Relaxed structures from a DFT study of these cases:
- an O vacancy near the interface of amorphous HfO2 on amorphous InGaZnO4
- an O vacancy with added H near the interface of amorphous HfO2 on amorphous InGaZnO4

They can include metastable forms and reference structures, such as a clean host or a free molecule. Learned potentials proposed many of the starting structures, and made any amorphous part.

A periodic cell (Ga20HHf40In20O159Zn20, charge +3), relaxed in HSE06:
260
Lattice="11 0 0 0 11 0 0 0 26.3517" pbc="T T T"
O 8.011 1.056 0.045
O 6.144 8.39 0.128
In 1.782 9.282 0.309
O 4.413 5.724 0.445
O 5.268 0.053 0.479
Ga 0.884 4.287 0.725
O 3.517 8.27 0.672
O 10.382 5.532 0.781
Zn 5.259 2 1.029
In 9.671 2.043 0.986
O 0.257 7.899 1.121
O 7.753 9.8 1.507
Zn 6.989 7.414 1.615
O 7.229 5.378 1.65
In 4.902 9.556 1.845
In 9.755 9.454 1.893
O 0.779 10.247 1.892
In 1.928 0.997 1.962
O 0.772 2.781 1.981
O 1.859 5.337 1.977
Zn 7.32 0.59 2.074
O 3.675 2.124 2.224
Ga 9.046 5.475 2.177
In 3.675 6.586 2.207
O 8.813 7.414 2.288
O 6.641 2.398 2.391
Ga 0.714 6.752 2.507
O 9.281 3.648 2.619
O 9.278 0.876 2.737
O 5.385 7.731 2.792
O 3.25 10.419 2.839
Zn 3.002 3.759 2.91
Zn 6.237 4.206 2.93
O 2.049 7.813 3.12
O 5.903 10.821 3.406
O 4.532 4.902 3.477
O 10.487 5.902 3.602
Ga 1.686 9.598 3.605
Zn 4.287 0.911 3.724
In 0.132 3.825 3.78
Zn 8.202 2.447 3.857
O 10.32 9.251 3.949
O 1.244 0.591 4.108
O 7.622 5.985 4.482
In 9.107 7.564 4.507
In 10.216 0.336 4.623
O 2.015 3.995 4.577
In 5.779 7.182 4.774
Ga 6.865 10.342 4.867
O 6.812 3.266 5.033
O 3.684 6.853 5.001
O 7.289 8.611 5.011
O 10.222 2.652 5.193
O 8.202 0.615 5.28
O 3.778 1.694 5.401
In 3.627 4.85 5.541
O 2.093 9.445 5.453
Ga 7.263 4.834 5.86
Zn 5.49 2.121 6.025
In 2.039 0.633 6.09
Ga 3.001 8.03 6.189
O 6 0.028 6.361
O 5.643 5.605 6.356
O 9.935 7.516 6.436
O 10.978 10.77 6.527
Zn 0.369 8.832 6.747
O 4.737 8.465 6.809
Ga 10.659 3.095 6.921
Ga 7.756 0.898 7.107
O 8.415 4.915 7.284
O 1.786 7.499 7.434
O 0.103 4.783 7.501
Ga 4.867 10.146 7.517
O 1.004 1.951 7.601
O 3.253 4.543 7.561
Ga 9.811 6.126 7.572
O 6.492 2.18 7.691
O 3.15 10.795 7.733
O 9.237 2.162 7.751
Zn 5.551 6.965 7.797
Zn 1.744 5.695 8.187
O 8.483 10.619 8.204
In 10.407 0.465 8.484
In 7.848 3.478 8.763
O 7.148 7.282 8.804
O 0.549 9.669 8.9
Ga 4.41 4.526 9.026
Zn 2.098 2.427 9.057
O 5.745 10.416 9.095
O 10.182 6.806 9.329
In 7.531 9.188 9.344
Ga 2.335 10.118 9.265
Zn 5.566 1.448 9.412
O 4.47 6.41 9.356
O 3.957 2.771 9.537
O 6.199 4.492 9.586
O 3.585 8.992 9.972
Ga 10.81 8.454 10.093
O 2.149 5.707 10.169
O 2.105 0.622 10.283
O 7.294 1.989 10.25
O 9.007 4.08 10.422
O 10.12 1.087 10.552
In 6.266 6.514 10.619
Ga 3.078 7.276 10.57
O 9.207 9.172 10.683
O 1.328 3.058 10.801
Ga 9.547 5.807 10.75
Ga 4.896 9.956 11.03
O 1.3 8.124 11.121
O 5.038 0.796 11.235
O 6.412 8.801 11.185
In 8.26 0.719 11.485
In 3.391 1.96 11.525
In 10.39 2.992 11.559
Zn 6.786 3.35 11.556
Zn 0.78 0.455 11.69
Ga 1.75 4.671 11.651
O 8.183 6.582 11.651
O 10.849 5.182 11.903
O 4.344 6.911 11.972
O 3.447 3.993 12.156
O 6.169 5.003 12.281
In 8.46 8.513 12.62
O 0.103 10.004 12.647
O 4.151 9.637 12.705
Ga 4.445 5.306 12.871
O 7.441 2.151 13.032
Ga 0.903 8.382 12.962
O 8.089 10.558 13.113
O 2.433 1.115 13.175
O 10.659 1.785 13.23
Zn 5.328 8.265 13.246
O 1.854 6.647 13.335
O 10.271 7.53 13.375
O 1.123 4.008 13.594
Zn 7.493 5.893 13.568
H 6.934 3.558 14.04
Hf 0.041 5.716 13.976
O 7.029 7.731 13.96
Zn 3.131 10.432 14.043
Zn 10.143 10.898 13.981
Hf 1.393 2.258 14.481
O 9.169 5.231 14.54
Hf 7.331 0.967 14.702
O 6.723 4.27 14.681
O 4.102 5.426 14.694
O 1.732 8.845 14.665
Hf 2.755 7.093 15.135
O 4.487 8.074 15.103
O 0.568 0.381 15.416
O 5.607 2.028 15.489
O 8.908 10.985 15.503
O 3.056 2.94 15.604
O 6.08 10.56 15.589
O 8.473 2.411 15.764
Hf 4.918 3.909 15.798
O 1.057 5.948 15.772
O 3.079 10.794 15.938
Hf 8.449 4.33 16.151
O 0.534 2.752 16.312
Hf 5.808 8.73 16.41
Hf 10.047 1.284 16.599
Hf 1.278 9.831 16.633
Hf 4.7 0.659 16.812
O 7.502 7.934 17.023
O 6.761 4.896 17.092
O 2.336 7.843 17.068
O 10.645 8.226 17.103
O 9.902 4.732 17.409
Hf 2.184 3.213 17.538
O 4.258 4.007 17.647
Hf 0.669 6.606 17.657
O 4.995 7.367 17.832
O 10.521 10.693 17.78
O 4.921 9.88 17.893
O 5.959 1.433 18.219
O 3.394 1.684 18.175
Hf 8.983 8.816 18.177
O 9.413 2.032 18.355
Hf 6.585 6.353 18.443
O 2.147 10.187 18.368
O 1.814 5 18.486
O 7.987 10.483 18.702
Hf 3.508 8.521 18.93
O 1.067 2.32 18.965
Hf 5.191 3.12 19.311
Hf 10.293 3.707 19.255
O 8.207 7.209 19.303
O 10.685 6.025 19.397
O 1.652 7.667 19.55
Hf 9.781 0.434 19.678
Hf 2.574 0.736 19.817
O 5.773 5.155 19.753
O 10.021 9.086 19.915
Hf 6.548 0.417 19.973
O 8.694 4.587 20.177
O 6.919 2.485 20.265
O 4.63 1.32 20.445
Hf 1.503 5.748 20.479
O 4.312 7.507 20.528
O 3.298 9.911 20.492
O 0.625 0.113 20.64
O 9.86 2.219 20.761
O 4.037 3.792 20.821
O 0.499 4.11 20.943
Hf 9.325 6.416 20.916
O 8.293 0.226 21.081
Hf 0.681 9.07 21.106
O 6.156 9.87 21.395
O 2.346 1.897 21.519
Hf 4.726 5.669 21.638
O 0.224 6.984 21.733
Hf 7.804 3.533 21.766
O 8.151 7.708 21.927
Hf 0.465 2.227 21.994
O 2.643 5.96 22.062
O 6.619 5.167 22.214
Hf 4.3 9.181 22.222
Hf 4.213 2.305 22.402
Hf 8.029 9.668 22.414
O 2.178 8.689 22.484
O 10.224 9.48 22.577
O 9.022 5.275 22.663
O 4.182 0.165 22.841
O 6.334 2.442 22.876
O 5.188 7.332 22.998
O 8.972 2.711 23.245
O 4.252 4.25 23.248
O 0.665 0.772 23.506
Hf 7.286 6.651 23.535
Hf 1.634 7.011 23.508
O 0.584 3.361 23.62
O 8.609 10.997 24.026
O 7.269 8.714 24.082
O 3.343 2.033 24.332
Hf 9.798 4.347 24.365
Hf 10.496 10.365 24.44
Hf 7.488 1.91 24.523
O 0.183 5.993 24.527
O 4.055 9.2 24.457
O 6.212 0.294 24.593
O 3.033 6.352 24.717
Hf 4.216 0.167 24.89
O 5.957 5.854 24.903
O 0.733 8.591 24.9
O 8.642 6.298 25.047
Hf 1.298 1.983 25.067
Hf 4.019 4.355 25.224
O 8.203 3.635 25.423
Hf 4.67 7.415 25.361
O 5.534 3.112 25.826
Hf 10.237 7.217 25.826
Hf 7.36 9.991 25.795
O 10.748 3.224 25.948
O 9.37 9.154 25.866
O 10.9 0.685 25.974
O 2.284 3.657 26.027
O 2.469 0.309 26.142
Zn 6.816 4.695 26.252

A periodic cell (Ga20HHf40In20O159Zn20, charge +1), relaxed in HSE06:
260
Lattice="11 0 0 0 11 0 0 0 26.3517" pbc="T T T"
O 7.903 1.04 0.013
O 6.126 8.402 0.057
In 1.774 9.313 0.236
O 5.23 0.064 0.44
O 4.436 5.719 0.467
Ga 0.918 4.349 0.715
O 3.495 8.287 0.677
In 9.53 2.182 0.87
O 10.436 5.614 0.898
Zn 5.314 1.997 0.995
O 0.262 7.99 1.1
O 7.691 9.777 1.494
Zn 7.067 7.545 1.577
O 7.262 5.452 1.673
In 4.891 9.581 1.817
In 9.76 9.607 1.84
O 0.813 10.309 1.827
In 1.94 1.053 1.92
O 1.912 5.411 1.932
O 0.876 2.884 2.002
Zn 7.353 0.594 2.063
O 3.728 2.142 2.163
In 3.691 6.627 2.241
Ga 9.057 5.517 2.255
O 8.877 7.475 2.267
O 6.705 2.424 2.365
Ga 0.699 6.774 2.436
O 9.348 0.824 2.561
O 9.289 3.657 2.636
O 5.44 7.769 2.737
Zn 2.983 3.776 2.815
Zn 6.239 4.228 2.801
O 3.264 10.455 2.809
O 2.019 7.839 3.106
O 4.568 4.862 3.404
O 5.912 10.86 3.358
Ga 1.674 9.63 3.537
O 10.525 5.931 3.617
Zn 4.3 0.95 3.693
In 0.172 3.86 3.796
Zn 8.203 2.498 3.891
O 10.398 9.313 3.885
O 1.295 0.642 4.056
In 10.268 0.393 4.537
O 2.074 4.032 4.517
O 7.747 5.991 4.456
In 9.206 7.621 4.478
In 5.901 7.218 4.695
O 3.788 6.861 4.819
Ga 6.923 10.394 4.787
O 7.383 8.673 4.927
O 8.246 0.692 5.149
O 10.245 2.607 5.133
O 6.845 3.262 5.13
O 3.83 1.718 5.382
In 3.733 4.855 5.435
O 2.163 9.469 5.375
Ga 7.333 4.865 5.859
In 2.102 0.639 6.04
Ga 3.102 8.034 6.011
Zn 5.508 2.16 6.096
O 6.08 0.116 6.272
O 5.725 5.701 6.254
O 9.996 7.506 6.406
O 0.051 10.724 6.409
O 4.838 8.512 6.626
Zn 0.493 8.777 6.651
Ga 10.673 3.011 6.893
Ga 7.826 0.942 7.029
O 0.188 4.739 7.142
O 1.917 7.4 7.231
O 8.403 4.918 7.333
O 3.382 4.463 7.416
Ga 4.984 10.164 7.41
O 1.064 1.905 7.537
Ga 9.892 6.028 7.462
O 3.264 10.781 7.644
O 9.232 2.117 7.694
Zn 5.628 7.041 7.687
O 6.544 2.139 7.822
Zn 1.803 5.583 7.921
O 8.558 10.514 7.913
In 10.473 0.321 8.329
O 0.802 9.542 8.74
O 7.125 7.395 8.81
In 7.844 3.438 8.919
O 5.829 10.447 8.984
Zn 2.06 2.252 9.122
Ga 4.277 4.533 9.06
O 4.565 6.432 9.165
O 10.511 6.595 9.15
Ga 2.529 10.067 9.191
In 7.725 9.26 9.264
Zn 5.527 1.458 9.375
O 3.933 2.737 9.551
O 6.13 4.418 9.652
Ga 0.099 8.227 9.842
O 9.557 4.05 9.862
O 2.434 5.426 9.884
O 3.767 8.925 9.94
O 2.413 0.537 10.273
O 10.324 0.754 10.283
Ga 3.29 7.111 10.426
O 9.493 8.849 10.417
In 6.398 6.326 10.479
Ga 9.796 5.667 10.633
O 7.753 2.109 10.761
O 1.163 2.884 10.762
O 1.55 7.861 10.944
Ga 4.956 9.922 10.999
O 5.179 0.78 11.184
O 6.781 9.416 11.19
In 9.981 2.566 11.274
Zn 0.842 0.422 11.418
Ga 1.679 4.526 11.353
O 8.275 6.344 11.356
In 3.539 2.026 11.6
In 7.482 0.337 11.822
O 4.681 6.662 11.777
O 0.123 5.378 11.881
O 3.336 4.073 12.091
In 8.697 8.247 12.317
Zn 7.316 3.241 12.556
H 8.954 3.592 12.648
O 4.312 9.552 12.718
O 1.157 10.057 12.735
Ga 1.256 8.245 12.811
O 10.798 1.486 12.915
O 8.781 10.22 12.935
Ga 4.427 5.235 12.96
O 10.542 7.613 13.226
O 2.607 1.424 13.308
O 6.771 1.473 13.355
O 5.985 4.32 13.394
O 2.205 6.699 13.398
O 7.203 7.694 13.607
Zn 10.44 10.639 13.623
Zn 5.522 8.458 13.65
Zn 2.966 10.512 13.705
O 1.043 3.988 13.802
Hf 0.334 5.818 14.013
Hf 1.046 2.173 14.383
O 4.151 5.477 14.807
O 1.711 8.634 14.857
O 9.581 5.667 15.043
Zn 7.994 6.949 15.117
Hf 6.598 1.222 15.251
Hf 3.038 7.176 15.321
O 0.181 0.091 15.426
Hf 5.638 4.232 15.535
O 4.803 8.167 15.455
O 4.843 2.331 15.569
O 10.216 2.631 15.56
O 2.866 10.73 15.62
O 7.428 3.022 15.662
O 8.174 0.157 15.766
O 1.383 5.98 15.865
O 5.421 10.765 15.978
O 7.093 5.532 16.129
O 2.128 2.333 16.162
Hf 8.992 4.188 16.24
Hf 9.691 0.954 16.544
Hf 1.334 9.758 16.522
O 7.741 8.144 16.645
Hf 3.863 1.008 16.814
Hf 5.963 9.087 17.004
O 10.736 8.157 17.146
O 2.507 7.942 17.258
O 10.874 4.392 17.442
O 5.276 4.341 17.531
Hf 0.82 6.591 17.722
Hf 1.655 3.362 17.776
O 10.19 10.544 17.954
O 2.234 10.85 18.018
O 5.624 1.408 18.061
O 8.348 4.556 18.082
O 5.265 7.434 18.063
O 9.217 2.025 18.219
Hf 6.687 5.913 18.244
Hf 8.981 8.703 18.196
O 7.371 9.984 18.394
O 3.283 2.323 18.488
O 4.794 9.939 18.563
O 2.168 5.168 18.675
O 0.687 2.166 18.988
O 8.112 7.103 19.135
Hf 3.611 8.367 19.096
Hf 5.137 3.142 19.209
Hf 9.892 3.85 19.294
O 10.628 5.98 19.362
O 1.616 7.672 19.61
Hf 6.222 0.21 19.706
Hf 9.796 0.643 19.657
Hf 2.486 0.783 19.848
O 5.899 5.105 19.879
O 9.999 8.655 20.016
O 6.781 2.356 20.167
O 4.463 1.197 20.45
Hf 1.432 5.735 20.548
O 2.865 9.828 20.498
O 8.194 0.002 20.649
O 0.509 0.11 20.626
O 8.677 4.768 20.591
O 4.262 7.489 20.727
O 9.614 2.308 20.82
O 4.1 3.783 20.869
O 0.43 4.08 20.858
Hf 9.28 6.702 20.915
Hf 0.729 9.049 21.096
O 5.986 9.931 21.449
O 2.215 1.998 21.494
Hf 7.527 3.489 21.671
Hf 4.721 5.613 21.704
O 0.225 6.992 21.794
O 7.875 7.82 21.812
Hf 0.34 2.321 21.96
O 2.596 5.911 22.119
Hf 4.186 9.163 22.309
Hf 7.91 9.763 22.32
Hf 4.118 2.285 22.37
O 6.58 5.159 22.371
O 10.123 9.527 22.537
O 2.116 8.661 22.587
O 3.993 0.149 22.845
O 6.167 2.379 22.849
O 9.038 5.759 22.899
O 5.135 7.392 23.126
O 8.69 2.975 23.254
O 4.204 4.248 23.279
O 0.585 0.848 23.461
O 0.42 3.435 23.583
Hf 7.298 6.734 23.569
Hf 1.567 6.977 23.555
O 8.542 0.142 23.91
O 7.351 8.78 24.069
O 3.275 2.056 24.308
Hf 9.698 4.454 24.373
Hf 10.391 10.432 24.365
O 6.136 0.3 24.54
O 3.974 9.227 24.506
Hf 7.299 2.012 24.569
O 0.127 6.026 24.653
O 2.989 6.331 24.761
Hf 4.141 0.207 24.879
O 5.931 5.843 24.899
O 0.651 8.628 24.882
Hf 1.226 2.042 25.037
Hf 4.054 4.357 25.244
O 8.515 6.311 25.298
Hf 4.628 7.407 25.361
O 8.284 3.575 25.64
O 5.609 3.043 25.719
Hf 7.298 10.031 25.761
O 10.804 0.793 25.909
Hf 10.174 7.289 25.895
O 9.334 9.263 25.868
O 10.774 3.338 25.954
O 2.301 3.672 26.008
O 2.401 0.368 26.109
Zn 6.966 4.885 26.221

A periodic cell (Ga20HHf40In20O159Zn20, charge +1), relaxed in HSE06:
260
Lattice="11 0 0 0 11 0 0 0 26.3517" pbc="T T T"
O 7.875 1.033 0.004
O 6.091 8.4 0.052
In 1.738 9.323 0.233
O 5.197 0.074 0.438
O 4.409 5.72 0.443
Ga 0.89 4.357 0.711
O 3.459 8.291 0.664
In 9.484 2.19 0.867
O 10.402 5.616 0.897
Zn 5.272 2.01 0.994
O 0.227 7.998 1.107
O 7.659 9.78 1.493
Zn 7.03 7.541 1.568
O 7.219 5.45 1.687
In 4.853 9.589 1.809
In 9.728 9.62 1.838
O 0.781 10.317 1.829
In 1.909 1.061 1.929
O 1.88 5.425 1.925
O 0.863 2.899 2.006
Zn 7.308 0.594 2.054
O 3.7 2.151 2.177
In 3.659 6.634 2.202
O 6.684 2.432 2.331
Ga 9.02 5.523 2.253
O 8.842 7.482 2.259
Ga 0.671 6.787 2.443
O 9.306 0.841 2.572
O 9.265 3.666 2.631
O 5.397 7.776 2.725
Zn 2.95 3.788 2.814
O 3.229 10.461 2.811
Zn 6.214 4.219 2.853
O 1.996 7.847 3.109
O 4.528 4.901 3.401
O 5.874 10.868 3.358
Ga 1.644 9.636 3.542
O 10.492 5.943 3.617
Zn 4.259 0.95 3.706
In 0.139 3.871 3.789
Zn 8.179 2.484 3.866
O 10.363 9.327 3.889
O 1.258 0.647 4.066
O 7.718 6.007 4.442
O 2.04 4.049 4.516
In 9.165 7.638 4.463
In 10.234 0.401 4.556
In 5.862 7.219 4.673
Ga 6.879 10.401 4.791
O 3.754 6.905 4.873
O 7.337 8.677 4.93
O 6.781 3.297 5.042
O 10.21 2.625 5.131
O 8.21 0.697 5.157
O 3.784 1.714 5.394
In 3.692 4.889 5.424
O 2.122 9.489 5.39
Ga 7.303 4.864 5.829
In 2.059 0.637 6.061
Zn 5.467 2.178 6.088
Ga 3.077 8.081 6.067
O 5.704 5.706 6.242
O 6.045 0.125 6.272
O 9.966 7.536 6.39
O 0.009 10.763 6.447
Zn 0.442 8.829 6.648
O 4.798 8.568 6.676
Ga 10.633 3.039 6.884
Ga 7.782 0.947 7.035
O 0.17 4.763 7.133
O 8.401 4.909 7.286
O 1.867 7.476 7.288
O 3.334 4.509 7.404
Ga 9.864 6.049 7.42
Ga 4.955 10.225 7.459
O 0.997 1.921 7.567
Zn 5.627 7.072 7.644
O 9.22 2.122 7.698
O 3.225 10.818 7.697
O 6.516 2.183 7.753
Zn 1.772 5.637 7.906
O 8.556 10.557 7.955
In 10.437 0.391 8.41
O 7.15 7.376 8.757
O 0.754 9.635 8.797
In 7.832 3.443 8.877
Zn 2.092 2.319 9.049
Ga 4.265 4.569 9.027
O 5.863 10.486 8.991
O 4.554 6.494 9.127
O 10.479 6.612 9.119
In 7.661 9.256 9.226
Ga 2.515 10.123 9.264
Zn 5.626 1.521 9.517
O 3.903 2.793 9.538
O 6.113 4.464 9.601
Ga 0.071 8.246 9.806
O 9.523 4.028 9.881
O 2.442 5.494 9.861
O 3.768 9.022 10.057
O 2.13 0.603 10.254
In 6.392 6.346 10.428
Ga 3.309 7.186 10.391
O 9.47 8.88 10.393
O 10.013 0.863 10.452
O 7.361 2.062 10.512
Ga 9.752 5.68 10.573
O 1.205 2.949 10.762
O 1.52 7.847 10.906
O 4.907 0.806 11.184
O 6.873 9.531 11.21
Ga 5.021 9.997 11.159
Ga 1.709 4.624 11.314
O 8.257 6.364 11.337
Zn 0.626 0.311 11.449
In 8.089 0.332 11.534
In 10.199 2.811 11.488
In 3.316 2.003 11.572
O 4.696 6.664 11.736
O 0.058 5.297 11.843
O 3.289 4.072 12.102
Zn 7.025 3.031 12.243
In 8.72 8.217 12.326
H 8.801 3.419 12.521
O 1.187 10.024 12.735
Ga 1.258 8.217 12.773
O 4.365 9.515 12.838
Ga 4.448 5.219 12.871
O 9.004 10.15 12.91
O 10.881 1.467 13.022
O 7.09 1.264 13.118
O 10.566 7.554 13.232
O 5.969 4.226 13.29
O 2.729 1.323 13.417
O 2.188 6.679 13.371
O 7.275 7.689 13.685
Zn 5.603 8.459 13.732
O 1 3.915 13.752
Zn 10.549 10.569 13.8
Zn 2.998 10.415 13.893
Hf 0.349 5.76 13.999
Hf 1.215 2.134 14.451
O 4.16 5.478 14.723
O 1.849 8.71 14.836
Hf 6.954 0.977 15.011
O 9.631 5.555 15.04
Zn 8.036 6.807 15.132
Hf 3.032 7.16 15.31
O 5.317 2.257 15.374
Hf 5.562 4.236 15.436
O 0.276 0.107 15.517
O 4.81 8.11 15.486
O 8.199 2.424 15.722
O 8.398 10.804 15.667
O 1.372 5.952 15.829
O 7.203 5.197 15.943
O 5.601 10.731 15.863
O 2.925 10.775 15.912
O 2.587 2.553 15.997
O 10.85 2.63 16.019
Hf 9.129 4.104 16.327
Hf 9.677 0.983 16.548
Hf 1.32 9.684 16.619
Hf 4.166 1.159 16.657
O 7.616 7.818 16.79
Hf 5.938 9.053 17.027
O 10.713 8.111 17.149
O 2.489 7.838 17.236
O 5.24 4.3 17.426
O 10.846 4.506 17.524
Hf 1.564 3.25 17.588
Hf 0.809 6.523 17.734
O 10.076 10.539 17.948
O 5.697 1.448 18.047
O 8.333 4.578 18.074
O 5.199 7.447 18.096
Hf 6.69 5.953 18.193
Hf 8.955 8.653 18.209
O 9.248 2.055 18.268
O 3.262 2.178 18.369
O 7.34 9.922 18.36
O 2.009 10.308 18.354
O 4.757 10.01 18.495
O 2.098 5.02 18.632
O 0.757 2.009 18.89
Hf 3.514 8.458 19.077
Hf 5.095 3.16 19.187
O 8.079 7.072 19.207
Hf 9.87 3.858 19.36
O 10.613 5.976 19.427
O 1.605 7.611 19.608
Hf 6.205 0.219 19.698
Hf 9.801 0.622 19.659
Hf 2.468 0.75 19.793
O 5.844 5.146 19.788
O 9.978 8.65 20.003
O 6.741 2.402 20.167
O 4.461 1.219 20.408
Hf 1.433 5.671 20.528
O 8.163 0 20.618
O 8.646 4.756 20.613
O 2.909 9.836 20.615
O 0.48 0.109 20.687
O 4.214 7.534 20.707
O 9.621 2.283 20.84
O 4.056 3.808 20.828
O 0.435 4.01 20.842
Hf 9.263 6.694 20.951
Hf 0.718 9.037 21.096
O 5.969 9.945 21.432
O 2.211 1.953 21.455
Hf 7.477 3.493 21.696
Hf 4.685 5.663 21.662
O 0.215 6.968 21.798
O 7.857 7.827 21.826
Hf 0.344 2.25 21.966
O 2.577 5.91 22.104
Hf 4.087 2.294 22.347
O 6.54 5.181 22.323
Hf 4.156 9.181 22.292
Hf 7.884 9.771 22.316
O 10.101 9.511 22.531
O 2.07 8.658 22.612
O 3.996 0.173 22.842
O 6.127 2.379 22.851
O 9 5.747 22.91
O 5.103 7.384 23.11
O 4.178 4.255 23.245
O 8.634 2.977 23.276
O 0.594 0.813 23.48
Hf 1.529 6.965 23.542
O 0.376 3.398 23.579
Hf 7.262 6.738 23.568
O 8.522 0.131 23.896
O 7.308 8.782 24.062
O 3.244 2.073 24.294
Hf 9.669 4.44 24.384
Hf 10.365 10.418 24.364
O 6.113 0.298 24.54
O 3.946 9.239 24.504
Hf 7.251 2.02 24.587
O 0.094 6.014 24.657
O 2.964 6.322 24.745
Hf 4.115 0.218 24.87
O 5.901 5.834 24.883
O 0.614 8.618 24.89
Hf 1.198 2.036 25.049
Hf 4.02 4.356 25.209
O 8.477 6.32 25.302
Hf 4.594 7.409 25.341
O 5.576 3.038 25.704
O 8.254 3.579 25.665
Hf 7.268 10.026 25.757
O 10.765 0.789 25.909
Hf 10.142 7.283 25.899
O 9.299 9.259 25.867
O 10.747 3.336 25.96
O 2.271 3.678 26.001
O 2.374 0.38 26.112
Zn 6.923 4.894 26.232
